Relaxed crystal structures

Sr2FeN2 (I4/mmm), relaxed in r2SCAN:
{"group": "I4/mmm", "cell": {"a": 3.825, "c": 12.687}, "sites": [["Fe", "2a", 0, 0, 0], ["Sr", "4e", 0, 0, 0.3497], ["N", "4e", 0, 0, 0.1391]]}

Sr2FeN2 (I4/mmm), relaxed in r2SCAN:
{"group": "I4/mmm", "cell": {"a": 3.811, "c": 12.943}, "sites": [["Fe", "2a", 0, 0, 0], ["Sr", "4e", 0, 0, 0.3441], ["N", "4e", 0, 0, 0.1402]]}

NaLaFeN2 (I4mm), relaxed in r2SCAN:
{"group": "I4mm", "cell": {"a": 3.664, "c": 12.656}, "sites": [["Fe", "2a", 0, 0, 0], ["N", "2a", 0, 0, 0.1403], ["La", "2a", 0, 0, 0.3202], ["Na", "2a", 0, 0, 0.6376], ["N", "2a", 0, 0, 0.8536]]}

LiSr3Fe2N3 (Cccm), relaxed in r2SCAN:
{"group": "Cccm", "cell": {"a": 16.09, "b": 5.352, "c": 7.501}, "sites": [["Li", "4c", 0, 0, 0], ["Fe", "8l", 0.1665, 0.5063, 0], ["N", "8l", 0.0865, 0.2595, 0], ["N", "4f", 0.25, 0.75, 0], ["Sr", "8g", 0.1693, 0, 0.25], ["Sr", "4b", 0, 0.5, 0.25]]}

LiCa3Fe2N3 (Cccm), relaxed in r2SCAN:
{"group": "Cccm", "cell": {"a": 15.688, "b": 5.222, "c": 6.847}, "sites": [["Li", "4c", 0, 0, 0], ["Fe", "8l", 0.1668, 0.5014, 0], ["N", "8l", 0.0844, 0.2542, 0], ["N", "4f", 0.25, 0.75, 0], ["Ca", "8g", 0.1687, 0, 0.25], ["Ca", "4b", 0, 0.5, 0.25]]}

Li2Sr3FeN3 (Pmmm), relaxed in r2SCAN:
{"group": "Pmmm", "cell": {"a": 11.239, "b": 4.007, "c": 7.244}, "sites": [["Li", "1a", 0, 0, 0], ["N", "2i", 0.1721, 0, 0], ["Fe", "2i", 0.3356, 0, 0], ["N", "1b", 0.5, 0, 0], ["Li", "1c", 0, 0, 0.5], ["Li", "2j", 0.3364, 0, 0.5], ["N", "1g", 0, 0.5, 0.5], ["N", "2l", 0.3346, 0.5, 0.5], ["Sr", "4x", 0.1745, 0.5, 0.2523], ["Sr", "2t", 0.5, 0.5, 0.2512]]}

Li2Ca6Fe2N5 (C2/m), relaxed in r2SCAN:
{"group": "C2/m", "cell": {"a": 19.807, "b": 3.847, "c": 6.808, "beta": 99.58}, "sites": [["N", "2a", 0, 0, 0], ["Fe", "4i", 0.0926, 0, 0.0373], ["N", "4i", 0.1854, 0, 0.0862], ["Li", "4i", 0.0965, 0, 0.5602], ["N", "4i", 0.594, 0, 0.547], ["Ca", "4i", 0.4989, 0, 0.2554], ["Ca", "4i", 0.6722, 0, 0.3214], ["Ca", "4i", 0.6881, 0, 0.8508]]}

SrLaFeN2 (P4/nmm), relaxed in r2SCAN:
{"group": "P4/nmm", "origin": 2, "cell": {"a": 3.807, "c": 12.537}, "sites": [["N", "2c", 0.25, 0.25, 0.0925], ["La", "2c", 0.25, 0.25, 0.8985], ["Fe", "2c", 0.25, 0.25, 0.2449], ["N", "2c", 0.25, 0.25, 0.3856], ["Sr", "2c", 0.25, 0.25, 0.5983]]}

Sr2La7Fe2N9 (I4/mmm), relaxed in r2SCAN:
{"group": "I4/mmm", "cell": {"a": 3.772, "c": 51.672}, "sites": [["La", "2a", 0, 0, 0], ["N", "4e", 0, 0, 0.051], ["La", "4e", 0, 0, 0.1017], ["N", "4e", 0, 0, 0.1508], ["Fe", "4e", 0, 0, 0.1879], ["N", "4e", 0, 0, 0.2222], ["Sr", "4e", 0, 0, 0.2738], ["La", "4e", 0, 0, 0.3486], ["N", "4e", 0, 0, 0.3962], ["La", "4e", 0, 0, 0.4495], ["N", "2b", 0, 0, 0.5]]}

SrLa3FeN4 (P4/nmm), relaxed in r2SCAN:
{"group": "P4/nmm", "origin": 2, "cell": {"a": 3.775, "c": 23.172}, "sites": [["La", "2c", 0.25, 0.25, 0.7193], ["N", "2c", 0.25, 0.25, 0.8256], ["La", "2c", 0.25, 0.25, 0.9441], ["N", "2c", 0.25, 0.25, 0.0552], ["La", "2c", 0.25, 0.25, 0.1701], ["N", "2c", 0.25, 0.25, 0.2787], ["Fe", "2c", 0.25, 0.25, 0.3615], ["N", "2c", 0.25, 0.25, 0.4381], ["Sr", "2c", 0.25, 0.25, 0.5531]]}
